Relaxed structures from a DFT study of cyclo[C(CH2CH3)CH2CH2CH2CHCH] adsorbed on Mo(110)

They can include metastable forms and reference structures, such as a clean host or a free molecule. Learned potentials proposed many of the starting structures, and made any amorphous part.

A slab (C8H13Mo64), relaxed in rev-vdW-DF2 with the first 32 atoms held:
85
Lattice="10.9074 0 0 -3.6358 10.2836 0 0 0 25" pbc="T T F"
Mo 0 0 6
Mo 2.727 0 6
Mo 5.454 0 6
Mo 8.181 0 6
Mo -0.909 2.571 6
Mo 1.818 2.571 6
Mo 4.545 2.571 6
Mo 7.272 2.571 6
Mo -1.818 5.142 6
Mo 0.909 5.142 6
Mo 3.636 5.142 6
Mo 6.363 5.142 6
Mo -2.727 7.713 6
Mo 0 7.713 6
Mo 2.727 7.713 6
Mo 5.454 7.713 6
Mo 0.909 1.285 8.226
Mo 3.636 1.285 8.226
Mo 6.363 1.285 8.226
Mo 9.089 1.285 8.226
Mo 0 3.856 8.226
Mo 2.727 3.856 8.226
Mo 5.454 3.856 8.226
Mo 8.181 3.856 8.226
Mo -0.909 6.427 8.226
Mo 1.818 6.427 8.226
Mo 4.545 6.427 8.226
Mo 7.272 6.427 8.226
Mo -1.818 8.998 8.226
Mo 0.909 8.998 8.226
Mo 3.636 8.998 8.226
Mo 6.363 8.998 8.226
Mo 1.816 2.596 10.45
Mo 2.712 0.012 10.469
Mo -0.894 2.565 10.478
Mo 4.543 2.575 10.45
Mo 7.278 2.561 10.45
Mo -1.805 5.136 10.462
Mo 0.913 5.137 10.472
Mo 3.641 5.145 10.472
Mo 6.361 5.144 10.454
Mo -0.001 7.711 10.456
Mo 2.727 7.712 10.473
Mo 5.456 7.706 10.475
Mo 8.178 7.712 10.46
Mo 1.817 10.282 10.451
Mo 4.549 10.28 10.466
Mo 7.254 10.279 10.452
Mo 8.152 3.875 12.547
Mo 3.671 1.242 12.581
Mo 6.329 1.279 12.576
Mo 2.758 3.835 12.627
Mo 5.478 3.86 12.594
Mo -0.902 6.442 12.588
Mo 1.812 6.444 12.597
Mo 4.559 6.435 12.616
Mo 7.275 6.435 12.612
Mo -1.77 8.97 12.59
Mo 0.921 8.987 12.618
Mo 3.617 8.984 12.593
Mo 6.405 8.988 12.637
Mo 0.924 1.286 12.696
Mo 9.095 1.255 12.669
Mo 0.003 3.813 12.719
H 8.34 1.773 14.395
H -0.963 4.097 14.418
C 10.36 0.653 14.589
H 3.06 3.101 14.593
C 0.79 1.264 14.836
C 0.882 2.738 14.781
H 6.72 9.862 14.878
C 9.161 1.393 15.156
C -0.338 3.511 15.237
C 2.184 3.352 15.281
H 2.083 4.448 15.31
H 1.508 0.7 15.437
H 8.544 0.703 15.753
C 9.531 2.645 15.949
H -0.03 4.354 15.876
H 8.625 3.235 16.168
H 2.956 1.793 16.62
C 2.674 2.855 16.649
H 9.965 2.325 16.912
H 3.558 3.428 16.962
H 1.889 2.986 17.411

A slab (C8H13Mo64), relaxed in rev-vdW-DF2 with the first 32 atoms held:
85
Lattice="10.9074 0 0 -3.6358 10.2836 0 0 0 25" pbc="T T F"
Mo 0 0 6
Mo 2.727 0 6
Mo 5.454 0 6
Mo 8.181 0 6
Mo -0.909 2.571 6
Mo 1.818 2.571 6
Mo 4.545 2.571 6
Mo 7.272 2.571 6
Mo -1.818 5.142 6
Mo 0.909 5.142 6
Mo 3.636 5.142 6
Mo 6.363 5.142 6
Mo -2.727 7.713 6
Mo 0 7.713 6
Mo 2.727 7.713 6
Mo 5.454 7.713 6
Mo 0.909 1.285 8.226
Mo 3.636 1.285 8.226
Mo 6.363 1.285 8.226
Mo 9.089 1.285 8.226
Mo 0 3.856 8.226
Mo 2.727 3.856 8.226
Mo 5.454 3.856 8.226
Mo 8.181 3.856 8.226
Mo -0.909 6.427 8.226
Mo 1.818 6.427 8.226
Mo 4.545 6.427 8.226
Mo 7.272 6.427 8.226
Mo -1.818 8.998 8.226
Mo 0.909 8.998 8.226
Mo 3.636 8.998 8.226
Mo 6.363 8.998 8.226
Mo 9.081 5.133 10.442
Mo 0.007 7.738 10.448
Mo 0.011 0 10.462
Mo 2.725 0.006 10.463
Mo 5.46 -0.001 10.474
Mo -0.907 2.576 10.459
Mo 1.811 2.578 10.464
Mo 4.543 2.567 10.468
Mo 7.261 2.557 10.458
Mo 0.891 5.148 10.478
Mo 3.633 5.142 10.457
Mo 6.356 5.138 10.465
Mo -2.705 7.705 10.482
Mo 2.732 7.707 10.455
Mo 5.458 7.706 10.458
Mo 4.547 10.282 10.456
Mo 0.888 1.322 12.582
Mo 3.639 1.295 12.601
Mo 6.362 1.286 12.605
Mo 9.107 1.268 12.606
Mo 2.737 3.841 12.598
Mo 8.2 3.824 12.59
Mo 0 3.882 12.636
Mo 5.448 3.865 12.607
Mo 1.853 6.41 12.596
Mo 4.543 6.426 12.617
Mo 7.21 6.458 12.624
Mo 0.941 9.006 12.573
Mo 3.642 8.996 12.61
Mo 6.321 9.01 12.575
Mo -0.957 6.423 12.707
Mo -1.787 8.959 12.69
H -2.707 9.266 14.408
C -1.392 4.918 14.518
C -2.113 6.228 14.523
H 8.738 4.096 14.638
H 7.682 6.193 14.732
H 1.271 5.937 14.848
C -1.361 7.439 14.847
C -2.119 8.697 15.239
H 0.259 3.819 15.451
C -0.341 4.733 15.622
H 0.546 8.109 15.643
H -1.398 9.435 15.62
C 0.582 5.945 15.727
C -0.163 7.275 15.791
H 6.836 7.895 15.832
C 7.663 8.482 16.26
H -0.865 4.583 16.589
H 1.239 5.847 16.606
H 7.252 9.45 16.583
H -0.563 7.386 16.821
H 8.048 7.952 17.145

A slab (C8H13Mo64), relaxed in rev-vdW-DF2 with the first 32 atoms held:
85
Lattice="10.9074 0 0 -3.6358 10.2836 0 0 0 25" pbc="T T F"
Mo 0 0 6
Mo 2.727 0 6
Mo 5.454 0 6
Mo 8.181 0 6
Mo -0.909 2.571 6
Mo 1.818 2.571 6
Mo 4.545 2.571 6
Mo 7.272 2.571 6
Mo -1.818 5.142 6
Mo 0.909 5.142 6
Mo 3.636 5.142 6
Mo 6.363 5.142 6
Mo -2.727 7.713 6
Mo 0 7.713 6
Mo 2.727 7.713 6
Mo 5.454 7.713 6
Mo 0.909 1.285 8.226
Mo 3.636 1.285 8.226
Mo 6.363 1.285 8.226
Mo 9.089 1.285 8.226
Mo 0 3.856 8.226
Mo 2.727 3.856 8.226
Mo 5.454 3.856 8.226
Mo 8.181 3.856 8.226
Mo -0.909 6.427 8.226
Mo 1.818 6.427 8.226
Mo 4.545 6.427 8.226
Mo 7.272 6.427 8.226
Mo -1.818 8.998 8.226
Mo 0.909 8.998 8.226
Mo 3.636 8.998 8.226
Mo 6.363 8.998 8.226
Mo 2.73 0.017 10.445
Mo -0.907 2.572 10.457
Mo 1.815 2.569 10.468
Mo 4.547 2.574 10.472
Mo 7.269 2.571 10.46
Mo 3.637 5.142 10.467
Mo 6.358 5.132 10.456
Mo 0.896 5.15 10.464
Mo 9.078 5.154 10.47
Mo -0.009 7.717 10.467
Mo 2.724 7.711 10.457
Mo 5.465 7.706 10.476
Mo 8.176 7.7 10.469
Mo -3.628 10.282 10.453
Mo 1.813 10.278 10.462
Mo 4.551 10.272 10.461
Mo 0.905 1.291 12.619
Mo 3.658 1.292 12.589
Mo 6.363 1.286 12.617
Mo 9.068 1.308 12.58
Mo -0.009 3.828 12.578
Mo 8.159 3.813 12.596
Mo 2.725 3.859 12.61
Mo 5.439 3.853 12.614
Mo 1.824 6.439 12.576
Mo 4.533 6.421 12.582
Mo -1.809 9.006 12.603
Mo 0.924 9.005 12.597
Mo 3.614 8.999 12.588
Mo -0.942 6.39 12.722
Mo 7.287 6.376 12.685
Mo 6.344 9.044 12.677
H -0.23 5.815 14.446
H 6.546 6.458 14.48
H 5.689 8.954 14.548
C -2.949 9.5 14.605
C -2.118 7.101 14.758
C -1.841 8.557 14.771
H 0.967 0.25 14.896
C 7.395 6.714 15.24
C 6.618 9.111 15.227
C -0.954 6.267 15.27
H -0.946 8.897 15.304
H 8.989 4.334 15.596
H 7.427 5.777 15.81
H -0.237 6.926 15.787
H 6.252 9.952 15.837
C -1.249 5.036 16.119
C 6.736 7.831 16.052
H -0.312 4.497 16.325
H 5.74 7.506 16.396
H 7.353 8.038 16.944
H -1.702 5.316 17.083

A slab (C8H13Mo64), relaxed in rev-vdW-DF2 with the first 32 atoms held:
85
Lattice="10.9074 0 0 -3.6358 10.2836 0 0 0 25" pbc="T T F"
Mo 0 0 6
Mo 2.727 0 6
Mo 5.454 0 6
Mo 8.181 0 6
Mo -0.909 2.571 6
Mo 1.818 2.571 6
Mo 4.545 2.571 6
Mo 7.272 2.571 6
Mo -1.818 5.142 6
Mo 0.909 5.142 6
Mo 3.636 5.142 6
Mo 6.363 5.142 6
Mo -2.727 7.713 6
Mo 0 7.713 6
Mo 2.727 7.713 6
Mo 5.454 7.713 6
Mo 0.909 1.285 8.226
Mo 3.636 1.285 8.226
Mo 6.363 1.285 8.226
Mo 9.089 1.285 8.226
Mo 0 3.856 8.226
Mo 2.727 3.856 8.226
Mo 5.454 3.856 8.226
Mo 8.181 3.856 8.226
Mo -0.909 6.427 8.226
Mo 1.818 6.427 8.226
Mo 4.545 6.427 8.226
Mo 7.272 6.427 8.226
Mo -1.818 8.998 8.226
Mo 0.909 8.998 8.226
Mo 3.636 8.998 8.226
Mo 6.363 8.998 8.226
Mo 3.622 5.127 10.447
Mo -0.003 7.71 10.448
Mo 0.01 0.012 10.465
Mo 8.179 0.006 10.46
Mo -0.912 2.577 10.466
Mo 1.819 2.567 10.477
Mo 4.555 2.565 10.454
Mo 7.269 2.573 10.455
Mo 0.894 5.143 10.458
Mo 6.355 5.155 10.486
Mo 9.079 5.15 10.465
Mo -2.721 7.708 10.456
Mo 2.742 7.698 10.479
Mo 5.459 7.72 10.454
Mo -0.903 10.282 10.464
Mo 1.83 10.277 10.462
Mo 0.915 1.299 12.6
Mo 3.639 1.278 12.604
Mo 6.365 1.277 12.615
Mo 9.071 1.308 12.598
Mo 2.74 3.827 12.569
Mo 5.491 3.817 12.604
Mo 8.193 3.846 12.611
Mo -0.012 3.861 12.596
Mo -0.936 6.433 12.611
Mo 7.261 6.404 12.645
Mo 1.8 6.456 12.606
Mo -1.777 8.992 12.593
Mo 0.897 9 12.602
Mo 3.595 9.007 12.649
Mo 6.397 9.017 12.559
Mo 4.576 6.475 12.733
C 3.174 6.285 14.572
C 4.115 7.408 14.635
H 6.181 9.192 14.592
H 2.107 6.669 14.666
H 5.199 4.151 14.778
H 3.703 8.443 14.822
C 5.515 7.105 14.93
H 2.807 4.222 15.194
H 7.423 8.092 15.309
C 6.348 8.325 15.308
C 3.393 5.109 15.518
C 4.862 4.728 15.679
H 6.83 5.615 15.805
C 5.774 5.93 15.875
H 4.982 4.013 16.509
H 2.986 5.382 16.513
C 5.963 8.974 16.65
H 4.896 9.241 16.675
H 6.547 9.893 16.801
H 5.627 6.293 16.913
H 6.172 8.3 17.493

A slab (C8H13Mo64), relaxed in rev-vdW-DF2 with the first 32 atoms held:
85
Lattice="10.9074 0 0 -3.6358 10.2836 0 0 0 25" pbc="T T F"
Mo 0 0 6
Mo 2.727 0 6
Mo 5.454 0 6
Mo 8.181 0 6
Mo -0.909 2.571 6
Mo 1.818 2.571 6
Mo 4.545 2.571 6
Mo 7.272 2.571 6
Mo -1.818 5.142 6
Mo 0.909 5.142 6
Mo 3.636 5.142 6
Mo 6.363 5.142 6
Mo -2.727 7.713 6
Mo 0 7.713 6
Mo 2.727 7.713 6
Mo 5.454 7.713 6
Mo 0.909 1.285 8.226
Mo 3.636 1.285 8.226
Mo 6.363 1.285 8.226
Mo 9.089 1.285 8.226
Mo 0 3.856 8.226
Mo 2.727 3.856 8.226
Mo 5.454 3.856 8.226
Mo 8.181 3.856 8.226
Mo -0.909 6.427 8.226
Mo 1.818 6.427 8.226
Mo 4.545 6.427 8.226
Mo 7.272 6.427 8.226
Mo -1.818 8.998 8.226
Mo 0.909 8.998 8.226
Mo 3.636 8.998 8.226
Mo 6.363 8.998 8.226
Mo 5.475 0.015 10.448
Mo -0.005 7.701 10.442
Mo 8.187 0 10.463
Mo 1.819 2.569 10.457
Mo 4.537 2.574 10.455
Mo 7.269 2.577 10.474
Mo 9.996 2.568 10.468
Mo 0.908 5.135 10.465
Mo 3.628 5.143 10.458
Mo 6.361 5.144 10.456
Mo 9.08 5.127 10.458
Mo -2.723 7.716 10.459
Mo 2.712 7.731 10.482
Mo 5.45 7.723 10.462
Mo -3.627 10.279 10.464
Mo -0.897 10.269 10.478
Mo 0.891 1.29 12.598
Mo 3.608 1.313 12.596
Mo 6.359 1.319 12.573
Mo 9.097 1.292 12.6
Mo 0.01 3.854 12.607
Mo 2.726 3.854 12.617
Mo 5.449 3.862 12.61
Mo 8.182 3.856 12.605
Mo -0.946 6.435 12.59
Mo 1.868 6.379 12.624
Mo 4.57 6.392 12.575
Mo 7.25 6.438 12.606
Mo -1.793 9.007 12.636
Mo 6.404 8.991 12.582
Mo 0.921 8.952 12.707
Mo 3.588 9.015 12.69
H 4.189 8.252 14.405
C 1.124 7.796 14.523
C -0.351 8.04 14.519
H -0.868 7.035 14.638
H 1.461 6.736 14.731
H 3.362 0.607 14.848
C 2.016 8.908 14.847
C 3.456 8.613 15.237
H -1.936 9.233 15.451
H 5.651 0.645 15.643
C -0.875 8.97 15.623
H 3.911 9.538 15.621
C -0.038 10.244 15.727
H 3.352 6.503 15.825
C 1.463 9.984 15.791
C 3.63 7.477 16.256
H 3.287 0.548 16.606
H 4.68 7.412 16.576
H -0.843 8.427 16.589
H 1.702 9.643 16.821
H 3.004 7.661 17.142
